Relaxed structures from a DFT study of one added water molecule (whole or as two hydroxyls) in amorphous In-Ga-Zn oxide (In:Ga:Zn = 1:1:2)

They can include metastable forms and reference structures, such as a clean host or a free molecule. Learned potentials proposed many of the starting structures, and made any amorphous part.

A periodic cell (Ga18H2In18O91Zn36), relaxed in r2SCAN:
165
Lattice="12.7268 0 0 0 12.7268 0 0 0 12.7268" pbc="T T T"
O 5.042 10.143 0.039
O 2.262 8.77 0.079
In 4.451 2.536 0.35
O 4.402 0.396 0.549
Zn 7.673 1.067 0.742
Ga 2.071 5.109 0.714
Ga 10.55 2.457 0.75
Zn 10.484 9.616 0.935
O 10.992 4.306 0.969
Ga 9.685 5.631 0.97
In 5.653 5.786 1.017
Zn 8.018 11.061 0.991
O 7.949 4.944 1.076
O 3.549 6.147 1.148
O 12.103 8.638 1.08
O 7.423 9.264 1.128
O 0.99 11.542 1.12
O 10.8 0.39 1.313
O 0.66 2.067 1.523
O 6.348 2.121 1.62
Zn 2.693 7.838 1.62
Zn 12.689 0.309 1.815
In 5.352 9.545 2.071
O 8.341 12.548 2.174
O 1.177 5.037 2.338
O 9.454 6.773 2.415
O 3.801 2.5 2.481
Zn 7.272 3.639 2.483
O 5.946 7.558 2.502
Zn 7.95 8.004 2.507
O 3.32 9.776 2.531
Ga 2.177 11.228 2.461
In 4.901 0.592 2.623
In 12.396 3.705 2.576
O 10.571 2.466 2.731
O 10.516 10.501 2.682
O 5.832 11.407 2.702
Zn 2.021 1.883 2.934
Zn 0.071 8.531 2.905
Ga 10.115 12.361 2.902
O 5.803 4.864 2.96
O 2.812 0.035 3.284
O 1.771 7.689 3.347
O 11.881 0.029 3.725
O 0.984 10.377 3.746
Zn 1.843 5.836 3.954
Ga 10.257 6.504 4.035
In 4.541 3.55 4.112
O 11.356 7.988 4.114
O 8.507 9.001 4.131
In 7.279 11.96 4.058
Ga 9.954 3.31 4.226
O 11.154 4.835 4.158
Ga 10.249 9.546 4.229
O 6.081 0.947 4.334
O 0.812 2.785 4.286
O 8.154 3.562 4.29
In 5.139 6.678 4.254
O 3.592 5.346 4.562
In 2.672 9.25 4.606
O 9.281 12.098 4.591
Ga 12.615 11.436 4.793
O 4.664 8.663 4.912
Zn 12.307 1.54 5.11
Zn 7.059 2.168 5.395
O 9.129 6.29 5.446
Zn 3.035 0.106 5.462
O 3.397 2.06 5.463
O 10.529 2.238 5.611
O 11.492 10.159 5.566
O 3.592 11.012 5.567
Zn 7.959 7.93 5.661
O 5.807 3.617 5.796
Zn 7.395 4.938 5.777
O 1.221 5.365 5.835
O 6.475 6.683 5.829
O 6.778 11.002 5.82
O 0.779 12.68 5.845
Zn 9.578 0.617 6.018
Zn 12.057 5.261 5.956
Ga 5.155 10.151 6.065
In 1.878 3.384 6.152
O 1.42 8.547 6.181
Ga 12.318 8.762 6.533
O 11.676 7.038 6.836
O 8.047 1.616 6.969
Zn 2.022 6.802 6.994
Zn 4.658 2.603 7.058
O 8.577 8.913 7.145
H 2.135 9.743 7.179
O 0.44 2.31 7.303
O 11.05 4.414 7.324
Zn 9.789 6.023 7.306
In 8.371 10.924 7.271
O 10.055 12.102 7.333
Zn 9.519 3.06 7.449
O 8.294 4.632 7.52
O 3.868 6.564 7.488
Zn 5.571 7.46 7.489
Ga 0.909 0.546 7.633
O 5.463 9.38 7.69
O 3.15 3.636 7.833
O 2.606 0.002 7.961
O 2.431 10.118 8.038
H 2.503 11.126 7.979
O 5.206 1.218 8.21
O 12.318 9.038 8.405
Ga 7.006 0.995 8.453
Ga 3.988 5.106 8.544
O 1.17 6.882 8.83
Ga 11.938 7.105 8.768
O 7.326 11.941 8.769
Zn 10.671 0.261 8.874
In 12.156 3.498 8.905
O 5.668 4.4 8.946
O 6.89 6.923 8.882
O 12.581 12.526 8.915
O 10.443 2.288 9.027
Ga 7.351 5.155 9.029
O 9.961 7.04 9.03
In 8.333 8.384 9.158
Zn 5.175 9.928 9.485
In 3.694 0.566 9.633
In 1.633 8.805 9.577
O 9.526 10.064 9.562
O 11.863 5.503 9.827
O 7.361 2.059 9.911
Zn 11.323 9.772 9.995
O 3.744 8.557 10.178
O 0.941 3.506 10.318
O 3.273 5.393 10.255
Zn 5.815 3.089 10.354
Zn 1.113 5.559 10.432
O 6.95 9.528 10.443
Ga 0.853 12.115 10.432
O 9.557 0.169 10.483
Zn 9.179 2.156 10.545
O 8.428 4.687 10.49
O 4.654 11.622 10.482
Zn 10.05 5.77 10.587
In 8.182 11.299 10.621
Zn 2.831 3.477 10.655
O 1.853 10.579 10.749
O 1.831 0.81 10.924
O 4.233 2.174 10.863
O 12.529 8.489 10.948
Zn 4.268 6.873 10.993
O 12.133 11.258 11.296
Zn 3.467 9.779 11.706
O 11.61 1.846 12.03
Zn 0.838 2.226 12.044
Zn 7.68 3.973 12.149
O 5.768 7.05 12.119
Zn 6.547 8.764 12.149
In 10.762 12.555 12.084
Ga 5.271 11.925 12.21
O 5.717 4.049 12.284
O 0.958 6 12.296
O 10.222 6.679 12.294
O 7.103 12.232 12.279
Zn 12.135 7.1 12.373
In 0.586 9.889 12.504
O 9.557 10.766 12.498
O 8.885 2.347 12.569
O 2.545 3.481 12.675

A periodic cell (Ga18H2In18O91Zn36), relaxed in HSE06:
165
Lattice="12.7268 0 0 0 12.7268 0 0 0 12.7268" pbc="T T T"
O 5.045 10.154 0.038
O 2.268 8.805 0.101
In 4.459 2.54 0.346
O 4.431 0.412 0.543
Zn 7.676 1.062 0.744
Ga 2.069 5.102 0.716
Ga 10.549 2.456 0.755
Zn 10.496 9.625 0.948
O 10.989 4.299 0.985
Ga 9.692 5.631 0.973
In 5.634 5.785 1.013
Zn 8.021 11.056 0.97
O 7.96 4.948 1.066
O 3.541 6.143 1.142
O 12.122 8.661 1.075
O 7.416 9.264 1.13
O 0.998 11.542 1.135
O 10.791 0.376 1.32
O 0.657 2.064 1.534
O 6.356 2.124 1.619
Zn 2.703 7.839 1.619
Zn 12.679 0.306 1.819
In 5.354 9.566 2.056
O 8.335 12.531 2.166
O 1.178 5.02 2.339
O 9.443 6.763 2.418
O 3.821 2.512 2.484
Zn 7.274 3.656 2.473
O 5.924 7.584 2.506
Zn 7.938 8.006 2.514
O 3.334 9.782 2.546
Ga 2.187 11.225 2.466
In 4.918 0.611 2.611
In 12.398 3.699 2.574
O 10.587 2.466 2.732
O 10.507 10.494 2.698
O 5.822 11.416 2.702
Zn 2.034 1.904 2.924
O 5.805 4.881 2.943
Zn 0.076 8.526 2.903
Ga 10.104 12.349 2.904
O 2.824 0.043 3.264
O 1.775 7.695 3.345
O 11.874 0.01 3.732
O 0.998 10.385 3.754
Zn 1.848 5.837 3.948
Ga 10.249 6.496 4.031
In 7.267 11.969 4.046
In 4.54 3.581 4.1
O 11.356 7.97 4.094
O 8.525 8.978 4.141
Ga 9.962 3.302 4.225
O 11.149 4.832 4.156
Ga 10.262 9.518 4.228
O 6.083 0.945 4.322
O 0.809 2.785 4.287
O 8.166 3.562 4.283
In 5.145 6.704 4.25
O 3.61 5.374 4.533
In 2.667 9.248 4.608
O 9.253 12.132 4.58
Ga 12.618 11.428 4.797
O 4.638 8.654 4.943
Zn 12.305 1.528 5.085
Zn 3.023 0.103 5.394
O 3.385 2.066 5.447
Zn 7.061 2.175 5.374
O 9.143 6.291 5.456
O 10.532 2.229 5.607
O 11.505 10.139 5.558
O 3.575 11.011 5.563
Zn 7.979 7.924 5.68
O 5.8 3.611 5.773
Zn 7.39 4.94 5.782
O 1.234 5.348 5.833
O 6.479 6.687 5.813
O 6.754 11.003 5.796
O 0.772 12.68 5.849
Zn 12.066 5.257 5.949
Zn 9.568 0.619 6.024
Ga 5.134 10.154 6.062
In 1.871 3.371 6.155
O 1.423 8.547 6.181
Ga 12.331 8.761 6.548
O 11.694 7.035 6.829
O 8.032 1.617 6.964
Zn 4.643 2.584 7.033
Zn 2.027 6.798 7
O 8.546 8.944 7.161
H 2.119 9.728 7.185
O 0.462 2.309 7.324
O 11.065 4.403 7.322
Zn 9.802 6 7.311
In 8.313 10.94 7.251
O 10.004 12.088 7.337
Zn 9.517 3.058 7.458
O 8.292 4.63 7.523
O 3.873 6.561 7.5
Zn 5.569 7.47 7.483
Ga 0.914 0.54 7.635
O 5.449 9.395 7.685
O 3.16 3.643 7.807
O 2.404 10.104 8.043
H 2.485 11.108 7.999
O 2.583 12.699 8.022
O 5.201 1.23 8.222
O 12.313 9.025 8.412
Ga 7 1.002 8.453
Ga 3.991 5.098 8.541
O 1.172 6.893 8.836
Ga 11.945 7.095 8.753
O 7.324 11.95 8.775
Zn 10.661 0.244 8.867
In 12.154 3.488 8.903
O 6.912 6.935 8.863
O 12.572 12.527 8.91
O 10.447 2.283 9.029
O 5.674 4.422 8.96
Ga 7.355 5.169 9.03
O 9.968 7.043 9.02
In 8.347 8.389 9.154
Zn 5.181 9.926 9.489
In 3.694 0.564 9.647
In 1.632 8.803 9.591
O 9.532 10.037 9.612
O 11.863 5.499 9.807
O 7.364 2.064 9.906
Zn 11.337 9.768 10.011
O 3.271 5.385 10.246
O 3.735 8.562 10.189
Zn 5.805 3.082 10.335
O 0.929 3.501 10.316
Zn 1.1 5.552 10.433
O 6.957 9.526 10.443
Ga 0.851 12.118 10.419
O 9.565 0.153 10.492
Zn 9.179 2.13 10.55
O 8.424 4.71 10.49
O 4.65 11.629 10.491
Zn 10.055 5.786 10.586
In 8.189 11.291 10.613
Zn 2.821 3.482 10.672
O 1.845 10.584 10.742
O 1.824 0.804 10.928
O 4.227 2.175 10.861
Zn 4.254 6.871 10.993
O 12.558 8.506 10.961
O 12.143 11.273 11.31
Zn 3.464 9.794 11.705
Zn 0.831 2.209 12.041
O 11.604 1.829 12.051
Zn 7.682 3.983 12.144
O 5.751 7.048 12.13
Zn 6.544 8.757 12.147
In 10.761 12.55 12.093
Ga 5.284 11.929 12.207
O 5.717 4.045 12.296
O 0.965 5.996 12.299
O 10.245 6.668 12.301
O 7.112 12.227 12.262
Zn 12.153 7.12 12.379
In 0.601 9.91 12.506
O 9.571 10.767 12.504
O 8.889 2.347 12.573
O 2.554 3.476 12.687

A periodic cell (Ga18In18O90Zn36), relaxed in r2SCAN:
162
Lattice="12.7268 0 0 0 12.7268 0 0 0 12.7268" pbc="T T T"
O 2.339 8.805 0.023
O 5.061 10.147 0.022
In 4.488 2.533 0.382
O 4.448 0.4 0.567
Ga 2.114 5.118 0.741
Zn 7.702 1.065 0.767
Ga 10.588 2.445 0.762
O 11.021 4.299 0.982
Ga 9.709 5.621 0.991
In 5.672 5.797 1.027
Zn 10.529 9.603 0.963
Zn 8.067 11.058 0.997
O 7.97 4.946 1.089
O 12.155 8.626 1.107
O 7.451 9.27 1.132
O 1.014 11.511 1.134
O 3.572 6.188 1.159
O 10.839 0.382 1.32
O 0.706 2.056 1.533
O 6.38 2.122 1.64
Zn 2.727 7.899 1.623
Zn 0.005 0.3 1.831
In 5.369 9.555 2.065
O 8.383 12.54 2.184
O 1.206 5.046 2.355
O 9.476 6.773 2.427
O 3.83 2.508 2.507
Zn 7.286 3.643 2.499
O 5.976 7.571 2.507
Zn 7.977 8.015 2.519
O 3.342 9.765 2.548
Ga 2.208 11.224 2.487
In 12.442 3.694 2.588
In 4.899 0.579 2.668
O 10.613 2.456 2.744
O 10.551 10.489 2.702
O 5.867 11.406 2.709
Zn 0.117 8.53 2.942
Ga 10.156 12.351 2.913
Zn 2.056 1.848 2.98
O 5.821 4.877 2.969
O 2.846 0.03 3.256
O 1.82 7.71 3.371
O 11.912 0.015 3.725
O 1.018 10.38 3.786
Zn 1.874 5.855 3.967
Ga 10.284 6.5 4.044
In 4.561 3.566 4.134
O 11.387 7.976 4.119
O 8.545 9.006 4.146
In 7.316 11.955 4.062
Ga 9.981 3.311 4.227
O 11.18 4.833 4.168
O 0.841 2.78 4.299
O 8.181 3.565 4.296
In 5.16 6.702 4.259
Ga 10.294 9.533 4.253
O 6.122 0.936 4.353
O 3.622 5.368 4.585
O 9.318 12.093 4.604
In 2.687 9.285 4.698
Ga 12.641 11.44 4.826
O 4.692 8.686 4.919
Zn 12.322 1.539 5.107
Zn 7.085 2.17 5.407
O 3.448 2.09 5.489
O 9.147 6.295 5.452
O 10.55 2.248 5.622
O 11.535 10.138 5.597
O 3.642 11.04 5.626
Zn 7.981 7.938 5.666
Zn 3.17 0.141 5.83
O 5.848 3.631 5.808
Zn 7.416 4.95 5.78
O 1.244 5.356 5.841
O 6.494 6.698 5.841
O 6.822 10.997 5.833
O 0.723 12.71 5.884
Zn 9.608 0.621 6.022
Zn 12.082 5.257 5.97
Ga 5.197 10.156 6.068
In 1.905 3.379 6.177
O 1.48 8.526 6.255
Ga 12.4 8.765 6.571
O 11.696 7.053 6.845
O 8.082 1.614 6.982
Zn 2.07 6.784 6.989
Zn 4.706 2.649 7.098
O 8.577 8.911 7.17
O 0.431 2.359 7.322
O 11.067 4.438 7.349
Zn 9.796 6.025 7.307
In 8.412 10.926 7.273
O 10.087 12.105 7.342
Zn 9.545 3.069 7.454
O 8.309 4.636 7.532
O 3.902 6.562 7.518
Zn 5.596 7.466 7.508
Ga 0.904 0.59 7.642
O 5.421 9.386 7.706
O 2.665 0.25 7.849
O 3.174 3.647 7.865
O 5.254 1.208 8.195
Ga 7.048 0.987 8.464
O 12.421 9.015 8.457
Ga 4.009 5.112 8.58
O 1.175 6.781 8.833
Ga 11.953 7.038 8.757
O 7.361 11.926 8.788
Zn 10.691 0.273 8.878
In 12.173 3.493 8.929
O 6.915 6.925 8.9
O 12.602 12.542 8.919
O 10.455 2.291 9.04
O 5.69 4.388 8.965
Ga 7.368 5.153 9.043
O 9.994 7.03 9.044
In 8.369 8.375 9.177
Zn 5.27 9.993 9.481
In 3.715 0.576 9.605
In 1.62 8.659 9.642
O 9.581 10.042 9.585
O 7.391 2.042 9.931
O 11.87 5.472 9.868
Zn 11.371 9.735 10.025
O 3.746 8.55 10.11
O 0.972 3.472 10.346
O 3.295 5.399 10.289
Zn 5.849 3.079 10.379
Ga 0.892 12.084 10.394
O 9.611 0.159 10.503
O 8.439 4.688 10.508
Zn 1.118 5.503 10.477
O 6.992 9.533 10.454
O 1.904 10.54 10.524
O 4.667 11.627 10.494
Zn 9.208 2.143 10.569
Zn 10.059 5.762 10.614
In 8.242 11.292 10.639
Zn 2.872 3.475 10.681
O 1.877 0.759 10.922
O 4.263 2.16 10.872
Zn 4.284 6.894 11.002
O 12.571 8.462 11.001
O 12.206 11.229 11.308
Zn 3.506 9.839 11.609
O 11.651 1.835 12.038
Zn 0.884 2.201 12.063
O 5.785 7.061 12.121
In 10.831 12.539 12.094
Zn 7.704 3.964 12.171
Zn 6.57 8.771 12.161
Ga 5.313 11.937 12.225
O 5.742 4.051 12.3
O 0.994 6.004 12.322
O 10.244 6.675 12.317
O 7.148 12.227 12.285
Zn 12.154 7.073 12.421
In 0.627 9.872 12.527
O 9.616 10.754 12.511
O 8.919 2.344 12.585
O 2.589 3.489 12.697
